Relaxed point defects in Cu4Hf3O8 (R-3m)

Each is one defect in a periodic cell, named by the atoms that it adds and removes. Nearby atoms may have rearranged, and its site needn't be the most stable one. Unless it was free, the lattice is the bulk crystal's, which may come from another functional.

Hf in place of one O atom (Cu24Hf19O47, charge -1, atomic moments summing to 0.7 μB), loosely relaxed in r2SCAN:
90
Lattice="3.2439 -9.3642 5.7246 -6.4877 -7.4914 -5.7246 6.4877 -7.4914 -5.7246" pbc="T T T"
O -0.182 -15.125 -9.62
Hf 1.711 -14.201 -8.918
Hf 1.604 -19.67 -8.492
O 0.111 -13.055 -7.802
O 1.641 -10.386 -7.812
O 3.157 -13.049 -7.712
O -1.556 -10.334 -7.708
O 1.383 -15.714 -7.583
Cu 0.127 -12.879 -5.903
Cu -1.391 -10.411 -5.852
Cu 1.567 -10.42 -5.882
Cu 1.591 -15.804 -5.776
Cu 3.157 -13.04 -5.845
Cu 2.464 -21.521 -5.691
Cu 3.679 -19.45 -5.747
Cu 4.716 -10.387 -5.738
Cu 3.09 -7.54 -5.705
Cu -4.872 -10.36 -5.581
O 0.035 -12.822 -4.064
O 1.785 -16.064 -3.974
O 4.655 -16.013 -3.967
O 3.225 -13.084 -3.972
O -1.401 -10.363 -4.027
O 1.497 -10.413 -4.009
O -3.355 -13.093 -3.907
O 6.455 -12.875 -3.86
O 4.977 -10.388 -3.892
O 0.035 -7.479 -3.92
O -3.063 -7.423 -3.858
O 3.273 -7.257 -3.912
O 1.485 -21.56 -3.777
O -0.074 -18.702 -3.8
O 3.218 -18.613 -3.833
O -5.117 -10.366 -3.782
O -1.764 -16.133 -3.737
Hf 3.295 -20.62 -3.239
Hf 4.95 -17.697 -2.958
Hf 1.574 -17.705 -2.866
Hf 3.193 -14.938 -2.892
Hf -1.641 -12.154 -2.916
Hf 1.569 -12.163 -2.865
Hf 4.82 -12.162 -2.863
Hf 0.027 -9.399 -2.938
Hf 4.833 -6.636 -2.857
Hf 6.407 -9.371 -2.795
Hf -1.623 -6.565 -2.774
Hf 1.601 -6.594 -2.832
Hf -3.232 -14.956 -2.697
Hf -1.655 -17.727 -2.544
O -1.68 -13.923 -2.097
O 3.257 -16.821 -1.854
O 1.743 -13.978 -1.907
O 0 -11.208 -1.858
O 1.508 -8.36 -1.858
O -1.918 -2.731 -1.855
O 6.437 -17.096 -1.782
O 4.633 -13.969 -1.845
O 8.229 -13.932 -1.768
O 3.204 -11.49 -1.75
O -3.234 -11.422 -1.846
O -1.335 -8.37 -1.817
O 0.069 -5.838 -1.76
O 3.211 -5.619 -1.812
O 6.385 -11.248 -1.734
O 1.881 -2.762 -1.651
O 0.144 -17.163 -1.646
O 5.024 -8.222 -1.645
Cu -0.388 -16.204 -0.055
Cu 0.998 -14.067 -0.112
Cu 3.412 -16.856 -0.025
Cu 4.829 -14.049 -0.028
Cu -0.348 -12.048 -0.03
Cu 1.776 -8.382 -0.03
Cu -1.61 -8.29 -0.032
Cu 3.083 -5.646 0.007
Cu -2.758 -16.126 0.058
Cu 3.366 -11.266 0.095
Cu 6.161 -11.172 0.093
Cu -0.028 -5.613 0.052
Cu 4.845 -8.498 0.163
Cu -1.586 -14.064 0.448
O 1.627 -14.25 1.802
O 5.055 -14.16 1.786
O 0.066 -11.045 1.76
O 1.882 -8.526 1.8
O 3.333 -11.065 1.956
Hf 0.176 -13.112 2.526
Hf 1.658 -10.268 2.838
Hf 6.354 -13.112 2.852
O 3.113 -9.387 4.041

Hf in place of one O atom (Cu24Hf19O47, charge -3, atomic moments summing to 0.7 μB), loosely relaxed in r2SCAN:
90
Lattice="3.2439 -9.3642 5.7246 -6.4877 -7.4914 -5.7246 6.4877 -7.4914 -5.7246" pbc="T T T"
O -0.254 -15.084 -9.609
Hf 1.685 -14.19 -8.898
O 0.044 -13.044 -7.757
O 3.003 -12.949 -7.815
O 1.633 -10.424 -7.781
O -1.568 -10.334 -7.699
O 1.327 -15.715 -7.6
Cu 2.021 -15.577 -5.857
Cu 3.449 -13.414 -5.851
Cu 0.044 -12.885 -5.856
Cu 1.562 -10.492 -5.86
Cu 4.591 -15.411 -5.77
Cu -1.395 -10.438 -5.845
Cu 2.468 -21.53 -5.7
Cu 3.705 -19.467 -5.74
Cu 4.742 -10.418 -5.747
Cu -4.891 -10.287 -5.577
O 4.769 -16.201 -4.009
O 1.807 -16.132 -4.047
O -0.014 -12.852 -4.01
O 1.506 -10.504 -3.993
O -1.401 -10.378 -4.023
O -3.399 -13.057 -3.921
O 3.177 -12.881 -3.917
O 4.948 -10.365 -3.891
O 0.006 -7.497 -3.94
O 3.261 -7.194 -3.921
O 1.474 -21.545 -3.783
O -0.058 -18.649 -3.779
O 3.235 -18.641 -3.815
O 6.401 -12.825 -3.847
O -5.144 -10.356 -3.782
O -3.089 -7.475 -3.755
O -1.758 -16.126 -3.723
Hf 3.286 -20.621 -3.223
Hf 3.31 -14.927 -3.249
Hf 0.08 -9.4 -2.963
Hf 4.975 -17.744 -2.867
Hf -1.675 -12.121 -2.878
Hf 1.523 -6.542 -2.917
Hf 1.634 -17.662 -2.834
Hf -3.275 -14.941 -2.754
Hf 1.544 -12.264 -2.785
Hf 8.033 -12.171 -2.771
Hf 4.747 -12.12 -2.821
Hf 6.374 -9.338 -2.804
Hf 4.786 -6.608 -2.803
Hf -1.62 -17.669 -2.468
Hf -1.711 -6.653 -2.537
O -1.737 -13.924 -2.108
O 1.83 -14.115 -1.992
O 4.644 -14.011 -1.962
O 3.299 -16.784 -1.879
O 1.566 -8.307 -1.919
O -1.883 -2.759 -1.869
O 6.517 -17.095 -1.766
O 8.205 -13.939 -1.783
O -3.289 -11.422 -1.822
O -0.028 -11.209 -1.838
O -1.23 -8.493 -1.782
O 0.071 -5.828 -1.761
O 3.153 -5.566 -1.828
O 6.368 -11.201 -1.708
O 0.193 -17.141 -1.607
O 3.167 -11.495 -1.641
O 4.973 -8.233 -1.634
O 1.897 -2.736 -1.641
Cu 1.201 -14.162 -0.136
Cu 4.826 -14.122 -0.133
Cu -0.273 -12.161 -0.065
Cu 1.856 -8.419 -0.094
Cu 6.356 -16.809 0.013
Cu 3.381 -16.714 -0.042
Cu -0.362 -16.245 0.028
Cu 3.111 -5.59 -0.006
Cu -2.727 -16.151 0.052
Cu 6.18 -11.134 0.119
Cu -0.32 -5.648 0.057
Cu 3.375 -11.243 0.171
Cu 4.757 -8.496 0.171
Cu -1.584 -14.083 0.47
O 5.062 -14.102 1.705
O 1.901 -8.563 1.742
O 1.623 -14.366 1.825
O 0.076 -11.084 1.78
O 3.397 -11.068 2.021
Hf 0.217 -13.164 2.497
Hf 6.347 -13.068 2.819
Hf 1.671 -10.302 2.822
O 3.089 -9.338 4.032

Hf in place of one O atom (Cu24Hf19O47, charge -5, atomic moments summing to 0.7 μB), loosely relaxed in r2SCAN:
90
Lattice="3.2439 -9.3642 5.7246 -6.4877 -7.4914 -5.7246 6.4877 -7.4914 -5.7246" pbc="T T T"
O -0.231 -15.089 -9.605
O -1.704 -12.375 -9.433
Hf 1.678 -14.159 -8.913
O 0.094 -13.055 -7.767
O 2.978 -12.92 -7.803
O 1.613 -10.41 -7.784
O -1.574 -10.342 -7.786
O 1.397 -15.728 -7.638
Cu 2.101 -15.528 -5.885
Cu 0.089 -12.875 -5.9
Cu -1.396 -10.428 -5.931
Cu 1.545 -10.447 -5.875
Cu 3.389 -19.399 -5.762
Cu 3.467 -13.374 -5.825
Cu 2.103 -21.331 -5.715
Cu 4.619 -15.384 -5.739
Cu 4.723 -10.4 -5.736
Cu 0.708 -19.319 -5.577
Cu 3.143 -7.504 -5.628
O 1.819 -16.103 -4.066
O 0.006 -12.824 -4.07
O -1.404 -10.331 -4.111
O 4.793 -16.149 -3.951
O 1.488 -10.461 -4.008
O -3.418 -13.09 -3.918
O 3.194 -12.82 -3.902
O 4.958 -10.356 -3.895
O 0.031 -7.46 -3.919
O -0.098 -18.57 -3.807
O -5.113 -10.493 -3.815
O -3.074 -7.412 -3.76
O 3.274 -7.286 -3.829
O 3.292 -18.553 -3.734
O -1.713 -16.176 -3.722
O 6.388 -12.838 -3.738
O -1.562 -4.941 -3.725
Hf 3.26 -20.587 -3.286
Hf 3.301 -14.874 -3.244
Hf -1.709 -12.117 -3.019
Hf 0.025 -9.37 -2.976
Hf 1.596 -17.641 -2.879
Hf 4.958 -17.697 -2.793
Hf -3.193 -14.981 -2.808
Hf 1.53 -12.204 -2.798
Hf 6.48 -9.388 -2.849
Hf 1.551 -6.557 -2.826
Hf 4.756 -12.057 -2.747
Hf 4.805 -6.688 -2.713
Hf -1.599 -17.774 -2.51
Hf 7.998 -12.235 -2.526
Hf -1.729 -6.579 -2.514
O 1.784 -14.083 -2.071
O -1.713 -13.876 -2.136
O 3.258 -16.728 -1.853
O 8.21 -14.157 -1.911
O 4.609 -13.968 -1.93
O -3.222 -11.36 -1.929
O -0.096 -11.188 -1.893
O 1.551 -8.373 -1.908
O -1.246 -8.463 -1.771
O 3.172 -5.574 -1.818
O -1.924 -2.741 -1.845
O 6.538 -17.074 -1.696
O 6.337 -11.122 -1.677
O 0.102 -5.876 -1.652
O 1.987 -2.834 -1.705
O 0.173 -17.149 -1.585
O 3.108 -11.467 -1.615
O 5.071 -8.34 -1.604
Cu 0.69 -14.013 -0.46
Cu 4.935 -14.082 -0.13
Cu 1.897 -8.489 -0.103
Cu 3.375 -16.736 -0.024
Cu -0.49 -16.189 -0.015
Cu -0.502 -11.984 -0.023
Cu 3.052 -5.563 0
Cu -2.899 -15.962 0.069
Cu 1.681 -2.994 0.103
Cu 3.216 -11.254 0.206
Cu 4.793 -8.485 0.189
Cu -0.241 -5.647 0.161
Cu -1.647 -14.012 0.447
O 5.057 -14.206 1.705
O 1.941 -8.623 1.724
O 0.05 -11.039 1.814
O 3.358 -11.114 2.047
Hf 0.21 -13.144 2.464
Hf 6.425 -13.071 2.608
Hf 1.662 -10.293 2.874
O 3.145 -9.365 4.041

Hf in place of one Cu atom (Cu23Hf19O48, charge +3), loosely relaxed in r2SCAN:
90
Lattice="3.2439 -9.3642 5.7246 -6.4877 -7.4914 -5.7246 6.4877 -7.4914 -5.7246" pbc="T T T"
O -0.016 -14.926 -9.613
Hf -1.645 -13.945 -8.552
Hf 1.605 -19.566 -8.484
Hf 1.578 -14.156 -8.429
O 1.829 -10.483 -7.701
O 0.057 -13.243 -7.55
O 3.281 -13.165 -7.624
O 1.392 -15.888 -7.53
O -1.878 -10.169 -7.512
Cu 1.651 -10.596 -5.855
Cu 3.309 -13 -5.78
Cu 4.888 -10.473 -5.778
Cu 1.669 -21.485 -5.713
Cu 1.552 -15.993 -5.702
Cu -1.627 -15.877 -5.704
Cu 0.024 -13.054 -5.718
Cu -3.293 -12.914 -5.721
Cu -1.563 -10.399 -5.739
Cu 3.213 -7.52 -5.681
Cu 3.205 -18.798 -5.624
Cu -0.047 -18.463 -5.643
O 4.769 -16.229 -3.959
O 1.538 -10.551 -4.014
O -3.236 -7.391 -4.004
O 1.42 -21.559 -3.904
O 1.815 -16.079 -3.893
O -1.827 -16.011 -3.882
O 3.314 -13.137 -3.95
O -3.301 -12.992 -3.902
O -0.029 -12.967 -3.887
O 4.965 -10.462 -3.925
O -5.105 -10.369 -3.868
O -1.365 -10.434 -3.933
O 0.023 -7.492 -3.898
O 3.252 -7.209 -3.879
O 3.122 -18.577 -3.795
O -0.038 -18.532 -3.796
O 6.507 -12.861 -3.836
Hf 3.378 -15.05 -3.031
Hf 0.179 -9.45 -2.999
Hf 4.829 -17.949 -2.855
Hf 1.63 -12.304 -2.897
Hf -1.618 -12.147 -2.852
Hf 6.344 -9.352 -2.936
Hf 4.867 -12.199 -2.787
Hf 1.638 -6.515 -2.816
Hf -1.664 -17.675 -2.706
Hf 1.604 -17.725 -2.692
Hf -1.57 -6.771 -2.707
O 1.862 -14.103 -1.91
O -1.851 -13.982 -1.897
O 0.077 -11.263 -1.853
O -1.365 -8.517 -1.86
O 1.48 -8.334 -1.862
O -1.749 -2.864 -1.909
O 3.322 -16.846 -1.801
O 4.711 -14.033 -1.839
O 8.285 -13.925 -1.812
O 6.421 -11.163 -1.751
O 5.028 -8.239 -1.803
O -0.066 -5.85 -1.775
O 3.219 -5.515 -1.819
O 1.793 -2.633 -1.772
O 6.438 -17.264 -1.745
O 3.194 -11.572 -1.73
O -3.204 -11.441 -1.727
O -0.004 -16.819 -1.447
Cu 2.212 -13.976 -0.097
Cu -2.159 -13.944 -0.085
Cu 3.399 -16.69 0.013
Cu 9.593 -16.658 0.022
Cu 4.819 -14.115 -0.01
Cu 0.081 -11.144 -0.033
Cu -1.505 -8.649 -0.042
Cu 1.577 -8.483 -0.041
Cu 1.532 -2.833 0.029
Cu 3.231 -11.316 0.093
Cu -0.022 -5.519 0.051
Hf 0.02 -15.559 0.207
O -1.28 -14.482 1.482
O 1.349 -14.5 1.498
O 4.985 -14.124 1.815
O 0.028 -11.311 1.787
O 1.712 -8.596 1.783
O 3.298 -10.993 1.912
Hf 3.138 -7.423 2.705
Hf 0.114 -13.166 2.789
Hf 6.422 -13 2.804
Hf 1.609 -10.298 2.878
O 3.145 -9.258 3.928

Hf in place of one Cu atom (Cu23Hf19O48, charge +2, atomic moments summing to 0.7 μB), loosely relaxed in r2SCAN:
90
Lattice="3.2439 -9.3642 5.7246 -6.4877 -7.4914 -5.7246 6.4877 -7.4914 -5.7246" pbc="T T T"
O -0.014 -14.93 -9.606
Hf -1.637 -13.963 -8.564
Hf 1.606 -19.585 -8.501
Hf 1.582 -14.12 -8.438
O 1.828 -10.445 -7.684
O 3.276 -13.149 -7.597
O 1.387 -15.869 -7.52
O 0.037 -13.243 -7.541
O -1.864 -10.193 -7.523
Cu 3.298 -12.974 -5.767
Cu 1.663 -10.575 -5.843
Cu 4.88 -10.471 -5.784
Cu 3.298 -24.076 -5.709
Cu 1.696 -21.496 -5.722
Cu -0.038 -18.487 -5.66
Cu 1.531 -15.98 -5.692
Cu -1.607 -15.89 -5.704
Cu 0.02 -13.04 -5.712
Cu -3.296 -12.924 -5.726
Cu -1.564 -10.404 -5.743
Cu 3.232 -7.513 -5.684
Cu 3.201 -18.802 -5.633
O 4.755 -16.202 -3.956
O 1.524 -10.532 -4.005
O 1.427 -21.574 -3.914
O 1.799 -16.074 -3.885
O -1.809 -16.022 -3.882
O 3.303 -13.124 -3.944
O -3.297 -13.01 -3.908
O -0.03 -12.957 -3.881
O -5.095 -10.374 -3.874
O -1.382 -10.435 -3.934
O 4.981 -10.446 -3.931
O 0.025 -7.488 -3.897
O -3.247 -7.43 -3.944
O 3.255 -7.223 -3.881
O -0.032 -18.57 -3.818
O 3.144 -18.576 -3.807
O 6.497 -12.863 -3.843
Hf 3.36 -15.038 -3.01
Hf 0.147 -9.425 -2.999
Hf 1.628 -12.281 -2.886
Hf 6.372 -9.346 -2.93
Hf 4.845 -17.929 -2.841
Hf 4.857 -12.182 -2.798
Hf -1.627 -12.148 -2.842
Hf 1.632 -6.531 -2.834
Hf 1.616 -17.752 -2.718
Hf -1.66 -17.709 -2.727
Hf -1.574 -6.723 -2.715
O 1.863 -14.068 -1.905
O -1.86 -13.968 -1.886
O 0.062 -11.249 -1.854
O -1.366 -8.491 -1.855
O 1.481 -8.342 -1.861
O -1.762 -2.853 -1.908
O 6.446 -17.227 -1.75
O 3.318 -16.847 -1.819
O 4.706 -14.01 -1.841
O 8.285 -13.933 -1.825
O 6.432 -11.171 -1.766
O 5.027 -8.251 -1.805
O -0.041 -5.846 -1.772
O 3.22 -5.533 -1.824
O 1.795 -2.662 -1.781
O 3.2 -11.539 -1.74
O -3.221 -11.436 -1.738
O -0.008 -16.914 -1.508
Cu -2.066 -13.99 -0.059
Cu 2.122 -14.041 -0.073
Cu 3.202 -16.604 0.003
Cu 4.795 -14.092 -0.011
Cu 0.077 -11.113 -0.033
Cu -1.501 -8.631 -0.038
Cu 1.579 -8.511 -0.039
Cu -0.027 -5.511 0.047
Cu 1.539 -2.847 0.024
Cu 3.228 -11.307 0.086
Hf 0.015 -15.75 0.155
O 1.353 -14.468 1.586
O -1.266 -14.43 1.572
O 4.991 -14.132 1.81
O 0.025 -11.289 1.786
O 1.729 -8.603 1.785
O 3.289 -11.009 1.907
Hf 0.09 -13.169 2.748
Hf 3.153 -7.443 2.72
Hf 6.433 -13.027 2.799
Hf 1.608 -10.312 2.9
O 3.158 -9.275 3.915
